Relaxed structures from a DFT study of these cases:
- a 2-atom Mg cluster on W(110)
- a single Mg adatom on W(110)
- a 3-atom Mg cluster on W(110)
- a 4-atom Mg cluster on W(110)
- a 5-atom Mg cluster on W(110)
- a 6-atom Mg cluster on W(110)

They can include metastable forms and reference structures, such as a clean host or a free molecule. Learned potentials proposed many of the starting structures, and made any amorphous part.

A slab (Mg6W96), relaxed in r2SCAN+rVV10 with the first 48 atoms held:
102
Lattice="10.9521 -7.7443 0 7.3014 10.3257 0 0 0 25.2" pbc="T T F"
W 7.301 -5.163 2
W 10.039 -5.163 2
W 3.651 -2.581 2
W 6.389 -2.581 2
W 9.127 -2.581 2
W 11.865 -2.581 2
W 0 0 2
W 2.738 0 2
W 5.476 0 2
W 8.214 0 2
W 10.952 0 2
W 13.69 0 2
W 1.825 2.581 2
W 4.563 2.581 2
W 7.301 2.581 2
W 10.039 2.581 2
W 12.778 2.581 2
W 15.516 2.581 2
W 3.651 5.163 2
W 6.389 5.163 2
W 9.127 5.163 2
W 11.865 5.163 2
W 5.476 7.744 2
W 8.214 7.744 2
W 9.127 -6.454 4.236
W 5.476 -3.872 4.236
W 8.214 -3.872 4.236
W 10.952 -3.872 4.236
W 1.825 -1.291 4.236
W 4.563 -1.291 4.236
W 7.301 -1.291 4.236
W 10.039 -1.291 4.236
W 12.778 -1.291 4.236
W 0.913 1.291 4.236
W 3.651 1.291 4.236
W 6.389 1.291 4.236
W 9.127 1.291 4.236
W 11.865 1.291 4.236
W 14.603 1.291 4.236
W 2.738 3.872 4.236
W 5.476 3.872 4.236
W 8.214 3.872 4.236
W 10.952 3.872 4.236
W 13.69 3.872 4.236
W 4.563 6.454 4.236
W 7.301 6.454 4.236
W 10.039 6.454 4.236
W 6.389 9.035 4.236
W 10.043 -5.166 6.465
W 3.648 -2.579 6.481
W 6.385 -2.582 6.478
W 9.125 -2.578 6.473
W 11.86 -2.581 6.492
W 14.6 -2.58 6.491
W 2.74 0.003 6.482
W 5.478 -0.002 6.486
W 8.214 -0.001 6.487
W 10.952 0.001 6.467
W 13.696 -0.005 6.469
W 1.827 2.583 6.479
W 4.563 2.581 6.49
W 7.304 2.583 6.484
W 10.034 2.59 6.467
W 12.782 2.591 6.455
W 15.518 2.571 6.465
W 6.388 5.16 6.48
W 9.125 5.165 6.478
W 11.86 5.168 6.479
W 14.597 5.155 6.462
W 5.478 7.739 6.478
W 8.215 7.746 6.477
W 7.306 10.32 6.477
W 8.172 -3.958 8.624
W 1.831 -1.288 8.638
W 3.65 1.3 8.649
W 11.909 1.35 8.582
W 14.623 1.287 8.643
W 16.409 3.812 8.63
W 5.472 3.867 8.65
W 8.202 3.875 8.649
W 10.94 3.887 8.647
W 13.684 3.871 8.637
W 7.301 6.452 8.638
W 10.038 6.455 8.644
W 10.933 -3.88 8.684
W 13.684 -3.857 8.678
W 4.561 -1.279 8.655
W 7.28 -1.339 8.696
W 10.045 -1.282 8.684
W 12.799 -1.24 8.701
W 0.911 1.283 8.667
W 6.405 1.284 8.679
W 9.17 1.337 8.684
W 4.57 6.445 8.654
W 12.759 6.461 8.653
W 6.4 9.028 8.654
Mg 11.079 0.243 10.948
Mg 10.132 -5.351 10.952
Mg 11.989 -2.68 11.031
Mg 8.802 -2.633 10.958
Mg 7.982 0.23 11.013
Mg 10.088 -1.371 13.231

A slab (Mg6W96), relaxed in RPBE with the first 48 atoms held:
102
Lattice="11.0765 -7.8323 0 7.3843 10.443 0 0 0 25.4863" pbc="T T F"
W 7.384 -5.222 2.023
W 10.153 -5.222 2.023
W 3.692 -2.61 2.023
W 6.462 -2.61 2.023
W 9.231 -2.61 2.023
W 12 -2.61 2.023
W 0 0 2.023
W 2.769 0 2.023
W 5.538 0 2.023
W 8.307 0 2.023
W 11.076 0 2.023
W 13.846 0 2.023
W 1.846 2.61 2.023
W 4.615 2.61 2.023
W 7.384 2.61 2.023
W 10.153 2.61 2.023
W 12.923 2.61 2.023
W 15.692 2.61 2.023
W 3.693 5.222 2.023
W 6.462 5.222 2.023
W 9.231 5.222 2.023
W 12 5.222 2.023
W 5.538 7.832 2.023
W 8.307 7.832 2.023
W 9.231 -6.527 4.284
W 5.538 -3.916 4.284
W 8.307 -3.916 4.284
W 11.076 -3.916 4.284
W 1.846 -1.306 4.284
W 4.615 -1.306 4.284
W 7.384 -1.306 4.284
W 10.153 -1.306 4.284
W 12.923 -1.306 4.284
W 0.923 1.306 4.284
W 3.692 1.306 4.284
W 6.462 1.306 4.284
W 9.231 1.306 4.284
W 12 1.306 4.284
W 14.769 1.306 4.284
W 2.769 3.916 4.284
W 5.538 3.916 4.284
W 8.307 3.916 4.284
W 11.076 3.916 4.284
W 13.846 3.916 4.284
W 4.615 6.527 4.284
W 7.384 6.527 4.284
W 10.153 6.527 4.284
W 6.462 9.138 4.284
W 7.384 -5.218 6.541
W 10.154 -5.226 6.531
W 9.23 -2.606 6.531
W 12 -2.614 6.541
W 11.076 0.002 6.545
W 13.841 0 6.547
W 12.928 2.611 6.547
W 15.692 2.609 6.545
W 6.456 -2.605 6.552
W 0 0 6.558
W 2.769 -0.002 6.553
W 5.538 0.002 6.553
W 8.307 0 6.558
W 1.851 2.605 6.552
W 4.616 2.612 6.556
W 7.386 2.613 6.556
W 10.152 2.615 6.551
W 3.695 5.218 6.551
W 6.462 5.221 6.554
W 9.229 5.222 6.554
W 11.997 5.225 6.551
W 5.54 7.828 6.551
W 8.306 7.83 6.556
W 11.076 7.831 6.556
W 11.057 -3.963 8.72
W 8.327 -3.869 8.72
W 1.85 -1.305 8.739
W 4.61 -1.3 8.739
W 7.366 -1.29 8.747
W 0.942 1.29 8.747
W 3.697 1.3 8.739
W 6.458 1.305 8.739
W 5.529 3.911 8.737
W 8.312 3.909 8.736
W 11.064 3.931 8.742
W 4.627 6.512 8.742
W 7.38 6.534 8.735
W 10.163 6.532 8.737
W 9.254 -6.475 8.767
W 5.542 -3.9 8.764
W 10.13 -1.357 8.766
W 12.913 -1.32 8.764
W 9.221 1.299 8.759
W 11.998 1.318 8.762
W 14.77 1.292 8.762
W 2.766 3.9 8.764
W 13.855 3.93 8.764
W 6.471 9.144 8.759
Mg 7.332 -5.119 11.068
Mg 12.052 -2.712 11.068
Mg 10.871 0.171 11.109
Mg 15.897 2.44 11.109
Mg 13.971 -0.116 11.153
Mg 12.796 2.728 11.153

A slab (Mg6W96), relaxed in PBEsol with the first 48 atoms held:
102
Lattice="10.9275 -7.7269 0 7.285 10.3025 0 0 0 25.1433" pbc="T T F"
W 7.285 -5.151 1.995
W 10.017 -5.151 1.995
W 3.643 -2.575 1.995
W 6.375 -2.575 1.995
W 9.106 -2.575 1.995
W 11.838 -2.575 1.995
W 0 0 1.995
W 2.732 0 1.995
W 5.464 0 1.995
W 8.195 0 1.995
W 10.927 0 1.995
W 13.659 0 1.995
W 1.821 2.575 1.995
W 4.553 2.575 1.995
W 7.285 2.575 1.995
W 10.017 2.575 1.995
W 12.749 2.575 1.995
W 15.481 2.575 1.995
W 3.643 5.151 1.995
W 6.375 5.151 1.995
W 9.106 5.151 1.995
W 11.838 5.151 1.995
W 5.464 7.727 1.995
W 8.195 7.727 1.995
W 9.106 -6.439 4.227
W 5.464 -3.863 4.227
W 8.195 -3.863 4.227
W 10.927 -3.863 4.227
W 1.821 -1.288 4.227
W 4.553 -1.288 4.227
W 7.285 -1.288 4.227
W 10.017 -1.288 4.227
W 12.749 -1.288 4.227
W 0.911 1.288 4.227
W 3.643 1.288 4.227
W 6.375 1.288 4.227
W 9.106 1.288 4.227
W 11.838 1.288 4.227
W 14.57 1.288 4.227
W 2.732 3.863 4.227
W 5.464 3.863 4.227
W 8.195 3.863 4.227
W 10.927 3.863 4.227
W 13.659 3.863 4.227
W 4.553 6.439 4.227
W 7.285 6.44 4.227
W 10.017 6.44 4.227
W 6.375 9.015 4.227
W 10.018 -5.156 6.439
W 7.283 -5.148 6.45
W 9.105 -2.571 6.439
W 11.84 -2.579 6.45
W 6.369 -2.569 6.46
W 0.001 0 6.466
W 2.732 -0.003 6.461
W 5.463 0.003 6.461
W 8.194 0 6.466
W 10.927 0.002 6.453
W 13.655 0 6.455
W 1.826 2.569 6.46
W 4.554 2.577 6.464
W 7.286 2.578 6.464
W 10.014 2.58 6.459
W 12.753 2.576 6.455
W 15.481 2.573 6.454
W 3.646 5.148 6.46
W 6.376 5.151 6.462
W 9.105 5.152 6.462
W 11.835 5.155 6.46
W 5.466 7.722 6.46
W 8.195 7.725 6.464
W 10.926 7.726 6.464
W 9.129 -6.388 8.643
W 10.909 -3.913 8.598
W 5.465 -3.848 8.645
W 8.213 -3.814 8.598
W 1.824 -1.287 8.622
W 4.548 -1.283 8.621
W 7.266 -1.271 8.63
W 9.994 -1.338 8.643
W 12.738 -1.302 8.644
W 0.93 1.271 8.631
W 3.647 1.283 8.621
W 6.372 1.288 8.622
W 9.097 1.284 8.639
W 11.836 1.299 8.641
W 14.571 1.277 8.641
W 2.73 3.848 8.645
W 5.456 3.859 8.621
W 8.199 3.858 8.62
W 10.915 3.878 8.625
W 13.669 3.878 8.644
W 4.565 6.424 8.625
W 7.282 6.445 8.62
W 10.025 6.444 8.621
W 6.383 9.019 8.639
Mg 7.232 -5.032 10.902
Mg 11.89 -2.695 10.903
Mg 10.713 0.163 10.94
Mg 15.694 2.414 10.941
Mg 13.787 -0.119 10.982
Mg 12.62 2.696 10.981

A slab (Mg6W96), relaxed in RPBE with the first 48 atoms held:
102
Lattice="11.0765 -7.8323 0 7.3843 10.443 0 0 0 25.4863" pbc="T T F"
W 7.384 -5.222 2.023
W 10.153 -5.222 2.023
W 3.692 -2.61 2.023
W 6.462 -2.61 2.023
W 9.231 -2.61 2.023
W 12 -2.61 2.023
W 0 0 2.023
W 2.769 0 2.023
W 5.538 0 2.023
W 8.307 0 2.023
W 11.076 0 2.023
W 13.846 0 2.023
W 1.846 2.61 2.023
W 4.615 2.61 2.023
W 7.384 2.61 2.023
W 10.153 2.61 2.023
W 12.923 2.61 2.023
W 15.692 2.61 2.023
W 3.693 5.222 2.023
W 6.462 5.222 2.023
W 9.231 5.222 2.023
W 12 5.222 2.023
W 5.538 7.832 2.023
W 8.307 7.832 2.023
W 9.231 -6.527 4.284
W 5.538 -3.916 4.284
W 8.307 -3.916 4.284
W 11.076 -3.916 4.284
W 1.846 -1.306 4.284
W 4.615 -1.306 4.284
W 7.384 -1.306 4.284
W 10.153 -1.306 4.284
W 12.923 -1.306 4.284
W 0.923 1.306 4.284
W 3.692 1.306 4.284
W 6.462 1.306 4.284
W 9.231 1.306 4.284
W 12 1.306 4.284
W 14.769 1.306 4.284
W 2.769 3.916 4.284
W 5.538 3.916 4.284
W 8.307 3.916 4.284
W 11.076 3.916 4.284
W 13.846 3.916 4.284
W 4.615 6.527 4.284
W 7.384 6.527 4.284
W 10.153 6.527 4.284
W 6.462 9.138 4.284
W 0 -0.001 6.544
W 2.768 -0.002 6.544
W 5.538 0 6.546
W 16.614 0.001 6.528
W 1.851 2.607 6.549
W 4.617 2.612 6.544
W 3.694 5.222 6.544
W 6.466 5.223 6.546
W 8.307 7.827 6.546
W 7.385 -5.221 6.557
W 10.15 -5.221 6.55
W 6.461 -2.609 6.556
W 9.227 -2.608 6.553
W 11.998 -2.607 6.55
W 8.306 0 6.555
W 11.076 -0.001 6.557
W 13.842 0.002 6.554
W 7.386 2.614 6.558
W 10.153 2.608 6.554
W 12.923 2.611 6.551
W 15.689 2.614 6.555
W 9.233 5.22 6.553
W 12.002 5.223 6.554
W 11.074 7.83 6.557
W 8.307 -3.92 8.738
W 11.056 -3.902 8.731
W 4.611 -1.324 8.748
W 7.375 -1.298 8.737
W 10.157 -1.304 8.738
W 15.719 -1.255 8.728
W 6.477 1.316 8.749
W 9.235 1.309 8.74
W 11.997 1.306 8.737
W 17.5 1.263 8.728
W 8.325 3.913 8.746
W 11.081 3.913 8.738
W 13.845 3.918 8.737
W 7.393 6.521 8.741
W 10.162 6.511 8.746
W 12.921 6.521 8.74
W 12.923 -1.3 8.768
W 0.921 1.303 8.77
W 3.691 1.306 8.755
W 14.751 1.318 8.751
W 2.771 3.919 8.77
W 16.61 3.914 8.768
W 5.571 3.967 8.773
W 9.194 9.09 8.773
Mg 12.631 -5.015 11.126
Mg 14.753 -2.538 11.078
Mg 3.04 -0.192 11.116
Mg 4.882 2.421 11.117
Mg 18.39 2.601 11.079
Mg 2.97 1.804 13.523

A slab (Mg6W96), relaxed in PBEsol with the first 48 atoms held:
102
Lattice="10.9275 -7.7269 0 7.285 10.3025 0 0 0 25.1433" pbc="T T F"
W 7.285 -5.151 1.995
W 10.017 -5.151 1.995
W 3.643 -2.575 1.995
W 6.375 -2.575 1.995
W 9.106 -2.575 1.995
W 11.838 -2.575 1.995
W 0 0 1.995
W 2.732 0 1.995
W 5.464 0 1.995
W 8.195 0 1.995
W 10.927 0 1.995
W 13.659 0 1.995
W 1.821 2.575 1.995
W 4.553 2.575 1.995
W 7.285 2.575 1.995
W 10.017 2.575 1.995
W 12.749 2.575 1.995
W 15.481 2.575 1.995
W 3.643 5.151 1.995
W 6.375 5.151 1.995
W 9.106 5.151 1.995
W 11.838 5.151 1.995
W 5.464 7.727 1.995
W 8.195 7.727 1.995
W 9.106 -6.439 4.227
W 5.464 -3.863 4.227
W 8.195 -3.863 4.227
W 10.927 -3.863 4.227
W 1.821 -1.288 4.227
W 4.553 -1.288 4.227
W 7.285 -1.288 4.227
W 10.017 -1.288 4.227
W 12.749 -1.288 4.227
W 0.911 1.288 4.227
W 3.643 1.288 4.227
W 6.375 1.288 4.227
W 9.106 1.288 4.227
W 11.838 1.288 4.227
W 14.57 1.288 4.227
W 2.732 3.863 4.227
W 5.464 3.863 4.227
W 8.195 3.863 4.227
W 10.927 3.863 4.227
W 13.659 3.863 4.227
W 4.553 6.439 4.227
W 7.285 6.44 4.227
W 10.017 6.44 4.227
W 6.375 9.015 4.227
W 5.463 7.728 6.435
W 7.286 -5.15 6.465
W 10.013 -5.151 6.458
W 6.374 -2.575 6.464
W 9.103 -2.573 6.462
W 11.836 -2.572 6.458
W 0 -0.001 6.453
W 2.731 -0.003 6.453
W 5.465 -0.001 6.455
W 8.195 0 6.464
W 10.927 -0.001 6.465
W 13.655 0.003 6.462
W 1.825 2.573 6.457
W 4.556 2.577 6.453
W 7.287 2.579 6.465
W 10.016 2.573 6.462
W 12.748 2.576 6.458
W 15.477 2.579 6.462
W 9.108 5.15 6.462
W 3.643 5.151 6.452
W 6.38 5.154 6.454
W 11.841 5.153 6.462
W 8.195 7.721 6.454
W 10.925 7.724 6.465
W 8.194 -3.867 8.621
W 10.907 -3.849 8.611
W 4.55 -1.306 8.628
W 7.278 -1.283 8.622
W 10.02 -1.285 8.622
W 12.749 -1.284 8.649
W 15.507 -1.238 8.606
W 17.264 1.247 8.607
W 0.909 1.284 8.649
W 3.64 1.289 8.633
W 6.39 1.297 8.629
W 9.111 1.291 8.622
W 11.836 1.288 8.619
W 14.552 1.301 8.633
W 2.735 3.867 8.649
W 8.211 3.859 8.629
W 10.931 3.861 8.62
W 13.659 3.865 8.619
W 16.388 3.862 8.649
W 7.295 6.432 8.625
W 10.026 6.425 8.629
W 12.747 6.434 8.622
W 9.07 8.969 8.65
W 5.494 3.913 8.65
Mg 14.554 -2.496 10.918
Mg 18.135 2.564 10.918
Mg 12.446 -4.936 10.955
Mg 3.003 -0.2 10.951
Mg 4.827 2.388 10.951
Mg 2.926 1.783 13.294
